Relaxed crystal structures

YSi3 (I4/mmm), relaxed in PBEsol:
{"group": "I4/mmm", "cell": {"a": 7.152, "c": 10.723}, "sites": [["Y", "4d", 0, 0.5, 0.25], ["Y", "4e", 0, 0, 0.17], ["Si", "8i", 0.3271, 0, 0], ["Si", "16m", 0.1864, 0.1864, 0.3869]]}

Y16Si48N (P4mm), no spin, relaxed in r2SCAN:
{"group": "P4mm", "cell": {"a": 10.217, "c": 10.912}, "sites": [["Y", "4d", 0.2522, 0.2522, 0.25], ["Y", "4d", 0.2511, 0.2511, 0.7495], ["Y", "1a", 0, 0, 0.1541], ["Y", "1a", 0, 0, 0.8245], ["Y", "1b", 0.5, 0.5, 0.1676], ["Y", "1b", 0.5, 0.5, 0.8254], ["Y", "2c", 0.5, 0, 0.6704], ["Y", "2c", 0.5, 0, 0.3274], ["Si", "4d", 0.1652, 0.1652, -0.0034], ["Si", "4d", 0.3361, 0.3361, -0.0021], ["Si", "8g", 0.336, 0.1655, 0.5001], ["Si", "4e", 0.186, 0, 0.3892], ["Si", "4e", 0.1932, 0, 0.6116], ["Si", "4f", 0.3163, 0.5, 0.3906], ["Si", "4f", 0.3083, 0.5, 0.6097], ["Si", "4e", 0.3119, 0, 0.8877], ["Si", "4e", 0.313, 0, 0.108], ["Si", "4f", 0.1872, 0.5, 0.8876], ["Si", "4f", 0.1838, 0.5, 0.1071], ["N", "1a", 0, 0, 0.3705]]}
